Relaxed crystal structures

CaGaSn (Pnma), relaxed in r2SCAN:
{"group": "Pnma", "cell": {"a": 7.405, "b": 4.494, "c": 8.99}, "sites": [["Ca", "4c", 0.0087, 0.25, 0.6884], ["Ga", "4c", 0.171, 0.25, 0.0956], ["Sn", "4c", 0.2866, 0.25, 0.4104]]}

CaInGa (Pnma), relaxed in r2SCAN:
{"group": "Pnma", "cell": {"a": 7.541, "b": 4.64, "c": 8.269}, "sites": [["Ca", "4c", -0.007, 0.25, 0.6996], ["Ga", "4c", 0.2053, 0.25, 0.0961], ["In", "4c", 0.3179, 0.25, 0.4166]]}

LiCaAl (Pnma), relaxed in r2SCAN:
{"group": "Pnma", "cell": {"a": 6.356, "b": 4.71, "c": 9.189}, "sites": [["Ca", "4c", -0.098, 0.25, 0.6406], ["Li", "4c", 0.2186, 0.25, 0.1803], ["Al", "4c", 0.3784, 0.25, 0.4925]]}

LiCaGa (Pnma), relaxed in r2SCAN:
{"group": "Pnma", "cell": {"a": 6.06, "b": 4.685, "c": 9.304}, "sites": [["Ca", "4c", -0.1191, 0.25, 0.6296], ["Li", "4c", 0.1818, 0.25, 0.1816], ["Ga", "4c", 0.3648, 0.25, 0.507]]}

LiCaAl (Pnma), relaxed in PBEsol:
{"group": "Pnma", "cell": {"a": 6.281, "b": 4.689, "c": 9.102}, "sites": [["Ca", "4c", -0.0968, 0.25, 0.641], ["Li", "4c", 0.2226, 0.25, 0.1809], ["Al", "4c", 0.3776, 0.25, 0.4922]]}

CaNiGe (Pnma), relaxed in PBEsol:
{"group": "Pnma", "cell": {"a": 6.993, "b": 4.281, "c": 6.965}, "sites": [["Ca", "4c", 0.0119, 0.25, 0.1882], ["Ni", "4c", 0.3294, 0.25, 0.9166], ["Ge", "4c", 0.1838, 0.25, 0.5938]]}
